Relaxed structures from a DFT study of N2 on S's site in free-standing monolayer 2H-WS2

They can include metastable forms and reference structures, such as a clean host or a free molecule. Learned potentials proposed many of the starting structures, and made any amorphous part.

A slab (N2S71W36, net moment 2 μB), relaxed in rev-vdW-DF2:
109
Lattice="19.0394 0 0 -9.5197 16.4886 0 0 0 19" pbc="T T F"
S 0 1.832 7.458
S 3.18 1.837 7.508
S 6.347 1.834 7.541
S 9.52 1.834 7.548
S 12.692 1.834 7.541
S 15.86 1.837 7.508
S -1.594 4.583 7.508
S 1.594 4.583 7.508
S 4.762 4.581 7.539
S 7.934 4.581 7.549
S 11.106 4.581 7.549
S 14.278 4.581 7.538
S -3.175 7.328 7.541
S 0 7.331 7.532
S 3.176 7.328 7.541
S 6.348 7.328 7.549
S 12.692 7.329 7.549
S -4.761 10.076 7.548
S -1.587 10.077 7.544
S 1.588 10.077 7.544
S 4.762 10.075 7.548
S 7.934 10.075 7.549
S 11.106 10.075 7.549
S -6.348 12.823 7.541
S -3.173 12.824 7.544
S 0 12.825 7.546
S 3.174 12.823 7.544
S 6.348 12.823 7.541
S 9.52 12.822 7.538
S -7.934 15.565 7.508
S -4.758 15.571 7.533
S -1.586 15.573 7.544
S 1.586 15.573 7.544
S 4.758 15.571 7.532
S 7.935 15.565 7.508
S 9.52 7.328 7.552
W 0 0.023 9.055
W 3.16 0.007 9.091
W 6.342 0.002 9.114
W 9.52 0.001 9.121
W 12.698 0.002 9.114
W 15.88 0.008 9.09
W -1.567 2.737 9.055
W 1.567 2.737 9.056
W 4.749 2.746 9.108
W 7.93 2.748 9.122
W 11.11 2.748 9.122
W 14.291 2.746 9.107
W -3.166 5.487 9.107
W 0 5.481 9.091
W 3.166 5.487 9.108
W 6.344 5.495 9.122
W 9.52 5.496 9.126
W 12.696 5.495 9.121
W -4.758 8.242 9.122
W -1.586 8.239 9.114
W 1.586 8.239 9.114
W 4.758 8.242 9.122
W 7.933 8.245 9.126
W 11.107 8.245 9.126
W -6.348 10.995 9.122
W -3.174 10.992 9.121
W 0 10.991 9.12
W 3.174 10.992 9.121
W 6.348 10.995 9.122
W 9.52 10.996 9.122
W -4.764 13.744 9.115
W -1.588 13.741 9.12
W 1.588 13.741 9.12
W 4.764 13.744 9.114
W -7.937 13.751 9.108
W 7.937 13.751 9.108
N 0 1.832 10.297
S 3.13 1.835 10.665
S 6.332 1.832 10.69
S 9.52 1.832 10.697
S 12.708 1.832 10.69
S 15.91 1.835 10.664
S -1.567 4.541 10.665
S 1.567 4.541 10.665
S 4.748 4.573 10.689
S 7.929 4.578 10.699
S 11.111 4.578 10.699
S 14.292 4.573 10.688
S -3.166 7.316 10.69
S 0 7.307 10.68
S 3.166 7.316 10.69
S 6.343 7.326 10.699
S 9.52 7.328 10.702
S 12.697 7.326 10.699
S -4.76 10.076 10.697
S -1.586 10.07 10.693
S 1.586 10.07 10.693
S 4.76 10.076 10.697
S 7.934 10.081 10.699
S 11.106 10.081 10.699
S -6.354 12.837 10.69
S -3.178 12.828 10.693
S 0 12.825 10.694
S 3.178 12.828 10.693
S 6.354 12.837 10.69
S 9.52 12.838 10.688
S -7.957 15.609 10.665
S -4.778 15.583 10.68
S -1.592 15.575 10.693
S 1.592 15.575 10.693
S 4.779 15.583 10.68
S 7.957 15.609 10.665
N 0 1.832 11.542

A slab (N2S71W36, charge -1, net moment 1 μB), relaxed in rev-vdW-DF2:
109
Lattice="19.0394 0 0 -9.5197 16.4886 0 0 0 19" pbc="T T F"
S -0.006 1.826 7.433
S 3.197 1.83 7.457
S 6.352 1.831 7.511
S 9.521 1.832 7.525
S 12.691 1.831 7.518
S 15.849 1.829 7.471
S -1.593 4.578 7.482
S 1.596 4.597 7.46
S 4.764 4.582 7.504
S 7.937 4.581 7.523
S 11.108 4.58 7.526
S 14.282 4.577 7.516
S -3.173 7.328 7.516
S -0.002 7.327 7.508
S 3.175 7.333 7.511
S 6.349 7.331 7.523
S 9.521 7.33 7.529
S 12.694 7.328 7.527
S -4.76 10.077 7.528
S -1.588 10.077 7.523
S 1.585 10.077 7.521
S 4.76 10.078 7.526
S 7.933 10.08 7.527
S 11.107 10.079 7.528
S -6.347 12.826 7.518
S -3.173 12.823 7.523
S -0.002 12.823 7.526
S 3.17 12.822 7.523
S 6.346 12.825 7.519
S 9.518 12.831 7.519
S -7.939 15.57 7.486
S -4.76 15.57 7.508
S -1.586 15.571 7.521
S 1.583 15.571 7.522
S 4.753 15.568 7.509
S 7.926 15.564 7.478
W 19.012 0.03 9.039
W 1.588 2.739 8.985
W 17.454 2.705 9.026
W 3.159 0.023 9.058
W 6.342 0.001 9.088
W 9.518 -0.002 9.098
W 12.694 0 9.092
W 15.874 0.009 9.064
W 4.748 2.744 9.072
W 7.929 2.747 9.096
W 11.11 2.746 9.099
W 14.294 2.737 9.084
W -3.161 5.488 9.079
W 0.009 5.47 9.057
W 3.165 5.488 9.07
W 6.345 5.495 9.092
W 9.521 5.495 9.101
W 12.698 5.492 9.098
W -4.755 8.241 9.1
W -1.586 8.239 9.091
W 1.585 8.239 9.088
W 4.756 8.241 9.096
W 7.932 8.247 9.102
W 11.108 8.246 9.103
W -6.347 10.999 9.101
W -3.172 10.992 9.101
W -0.001 10.989 9.099
W 3.171 10.991 9.099
W 6.347 10.998 9.1
W 9.519 11 9.099
W -4.763 13.743 9.092
W -1.589 13.741 9.099
W 1.586 13.74 9.099
W 4.76 13.742 9.092
W -7.933 13.758 9.083
W 7.93 13.76 9.086
N -0.009 1.827 10.353
S 3.116 1.848 10.63
S -1.567 4.523 10.63
S 1.574 4.518 10.624
S 0.003 7.294 10.65
S -7.965 15.619 10.636
S 6.327 1.833 10.661
S 9.517 1.832 10.672
S 12.707 1.83 10.668
S 15.909 1.826 10.652
S 4.745 4.572 10.652
S 7.927 4.578 10.671
S 11.111 4.577 10.674
S 14.298 4.571 10.66
S -3.163 7.312 10.668
S 3.164 7.31 10.661
S 6.342 7.324 10.671
S 9.52 7.329 10.676
S 12.698 7.324 10.674
S -4.76 10.076 10.674
S -1.585 10.068 10.673
S 1.585 10.066 10.671
S 4.758 10.074 10.672
S 7.933 10.083 10.675
S 11.106 10.084 10.675
S -6.354 12.841 10.669
S -3.178 12.829 10.674
S -0.002 12.823 10.674
S 3.175 12.826 10.672
S 6.351 12.838 10.669
S 9.521 12.847 10.662
S -4.785 15.591 10.651
S -1.595 15.576 10.671
S 1.589 15.574 10.672
S 4.777 15.583 10.656
S 7.947 15.614 10.652
N -0.019 1.808 11.567

A slab (N2S71W36, charge -2), relaxed in rev-vdW-DF2:
109
Lattice="19.0394 0 0 -9.5197 16.4886 0 0 0 19" pbc="T T F"
S 0 1.818 7.147
S 3.227 1.812 7.158
S 6.362 1.828 7.219
S 9.52 1.831 7.23
S 12.677 1.828 7.219
S 15.812 1.812 7.157
S -1.604 4.584 7.154
S 1.603 4.584 7.154
S 4.771 4.587 7.213
S 7.937 4.586 7.234
S 11.102 4.586 7.234
S 14.268 4.587 7.213
S -3.179 7.333 7.22
S 0 7.323 7.208
S 3.178 7.333 7.22
S 6.351 7.341 7.242
S 12.688 7.341 7.242
S -4.766 10.085 7.248
S -1.589 10.076 7.232
S 1.588 10.076 7.232
S 4.766 10.085 7.248
S -3.176 12.822 7.243
S 0 12.819 7.235
S 3.176 12.822 7.243
S -4.769 15.564 7.229
S -1.586 15.565 7.229
S 1.586 15.565 7.229
S 4.768 15.564 7.229
S 9.52 7.342 7.251
S 7.937 10.094 7.266
S 11.103 10.094 7.266
S -6.358 12.845 7.258
S 6.358 12.845 7.258
S 9.52 12.844 7.281
S -8.017 15.621 7.328
S 8.016 15.62 7.328
W 1.622 2.701 8.664
W 17.417 2.702 8.663
W 0 5.454 8.742
W 3.19 0.036 8.797
W 15.849 0.036 8.797
W 4.764 2.746 8.777
W 7.934 2.747 8.804
W 11.105 2.747 8.804
W 14.276 2.746 8.777
W -3.163 5.485 8.772
W 3.163 5.485 8.773
W 6.345 5.498 8.803
W 9.52 5.499 8.814
W 12.694 5.498 8.803
W -4.753 8.242 8.812
W -1.584 8.232 8.793
W 1.584 8.232 8.793
W 4.752 8.242 8.812
W 7.931 8.251 8.827
W 11.109 8.251 8.827
W -6.34 11.006 8.833
W -3.168 10.989 8.816
W 0 10.985 8.808
W 3.168 10.989 8.816
W 6.34 11.006 8.833
W 9.52 11.008 8.847
W -4.757 13.745 8.821
W -1.584 13.737 8.81
W 1.584 13.737 8.81
W 4.757 13.745 8.821
W -3.172 16.485 8.799
W 0 16.485 8.804
W 3.172 16.485 8.799
W 7.933 13.736 8.853
W 11.106 13.737 8.853
W 0 0.288 9.01
S 3.135 1.86 10.347
S 15.904 1.86 10.347
S -1.556 4.478 10.303
S 1.556 4.478 10.303
S 0 7.273 10.344
S 6.337 1.833 10.37
S 9.52 1.83 10.378
S 12.703 1.833 10.37
S 4.743 4.574 10.357
S 7.927 4.578 10.381
S 11.112 4.578 10.381
S 14.296 4.574 10.356
S -3.155 7.3 10.37
S 3.155 7.3 10.37
S 6.336 7.323 10.388
S 9.52 7.328 10.396
S 12.703 7.323 10.388
S -4.749 10.07 10.394
S -1.58 10.057 10.381
S 1.58 10.057 10.381
S 4.749 10.07 10.394
S 7.925 10.08 10.409
S 11.114 10.08 10.409
S -6.33 12.834 10.416
S -3.165 12.823 10.391
S 0 12.818 10.384
S 3.165 12.823 10.391
S 6.329 12.834 10.416
S 9.52 12.841 10.429
S -7.909 15.604 10.418
S -4.761 15.592 10.381
S -1.588 15.574 10.379
S 1.588 15.574 10.379
S 4.76 15.592 10.381
S 7.908 15.604 10.418
N -0.001 1.388 10.782
N -0.001 1.76 11.853
